Relaxed point defects in InHf4N3 (P63/mmc)

Each is one defect in a periodic cell, named by the atoms that it adds and removes. Nearby atoms may have rearranged, and its site needn't be the most stable one. Unless it was free, the lattice is the bulk crystal's, which may come from another functional.

One N vacancy (Hf56In14N41), relaxed in LDA:
111
Lattice="-7.9164 -2.7423 0 6.3331 -5.4847 0 0 0 24.9222" pbc="T T T"
N -3.174 -5.479 -0.002
N 0.001 -5.475 0.002
N 3.158 -5.488 0.002
N -1.585 -2.752 -0.002
N -4.741 -2.739 -0.002
N 1.591 -2.748 0.002
Hf -1.579 -6.363 1.333
Hf 1.572 -6.401 1.316
Hf -6.304 -3.678 1.333
Hf -3.167 -3.656 1.307
Hf 3.174 -3.665 1.316
Hf 0.003 -3.646 1.316
Hf -1.616 -0.928 1.333
N 0.007 -7.312 2.576
N -4.753 -4.567 2.575
N -1.584 -4.575 2.575
N 1.583 -4.571 2.574
N 4.745 -4.565 2.576
N -3.162 -1.827 2.575
N -0.003 -1.835 2.576
Hf -3.167 -5.489 3.814
Hf -0.003 -5.49 3.815
Hf 3.173 -5.484 3.815
Hf -4.754 -2.74 3.814
Hf -1.579 -2.74 3.814
Hf 1.58 -2.737 3.815
Hf 0 0 3.794
In -1.586 -6.401 6.228
In 1.584 -6.399 6.23
In -6.334 -3.653 6.228
In -3.167 -3.656 6.231
In -0.001 -3.657 6.23
In 3.167 -3.656 6.23
In -1.58 -0.915 6.228
Hf -3.167 -5.485 8.647
Hf 0 -5.485 8.647
Hf 3.167 -5.484 8.647
Hf -4.75 -2.742 8.647
Hf -1.583 -2.742 8.647
Hf 1.583 -2.742 8.647
Hf 0 0 8.646
N 0 -7.313 9.886
N -4.75 -4.571 9.885
N -1.583 -4.57 9.885
N 1.583 -4.571 9.886
N 4.75 -4.571 9.886
N -3.167 -1.828 9.885
N 0 -1.828 9.886
Hf -1.584 -6.399 11.134
Hf 1.583 -6.399 11.134
Hf -6.333 -3.656 11.134
Hf -3.167 -3.656 11.133
Hf 0 -3.656 11.134
Hf 3.167 -3.657 11.134
Hf -1.583 -0.915 11.134
N -3.167 -5.484 12.461
N 0 -5.485 12.461
N 3.166 -5.484 12.461
N -4.75 -2.743 12.461
N -1.584 -2.742 12.461
N 1.583 -2.743 12.461
N 0 0 12.461
Hf 0 -7.312 13.788
Hf -4.75 -4.57 13.788
Hf -1.583 -4.571 13.788
Hf 1.583 -4.571 13.789
Hf 4.75 -4.571 13.788
Hf -3.166 -1.828 13.788
Hf 0.001 -1.828 13.788
N -1.584 -6.399 15.036
N 1.584 -6.399 15.037
N -6.333 -3.656 15.036
N -3.167 -3.656 15.036
N -0.001 -3.657 15.037
N 3.167 -3.656 15.037
N -1.583 -0.914 15.036
Hf -3.166 -5.485 16.275
Hf 0 -5.485 16.276
Hf 3.167 -5.485 16.276
Hf -4.75 -2.743 16.275
Hf -1.583 -2.742 16.275
Hf 1.583 -2.742 16.276
Hf 0 0 16.276
In -0.004 -7.312 18.694
In -4.75 -4.571 18.693
In -1.583 -4.57 18.693
In 1.583 -4.571 18.692
In 4.751 -4.574 18.694
In -3.167 -1.828 18.693
In 0.003 -1.826 18.694
Hf -3.163 -5.49 21.108
Hf -0.004 -5.487 21.108
Hf 3.17 -5.487 21.108
Hf -4.756 -2.743 21.108
Hf -1.581 -2.737 21.108
Hf 1.583 -2.738 21.108
Hf 0 0 21.128
N -1.581 -6.392 22.346
N 1.579 -6.4 22.347
N -6.329 -3.662 22.346
N -3.167 -3.656 22.349
N 0.001 -3.652 22.347
N 3.17 -3.66 22.347
N -1.591 -0.915 22.346
Hf 0.033 -7.299 23.589
Hf -4.757 -4.562 23.606
Hf -1.587 -4.581 23.606
Hf 1.583 -4.571 23.615
Hf 4.721 -4.549 23.589
Hf -0.004 -1.864 23.589
Hf -3.156 -1.826 23.606
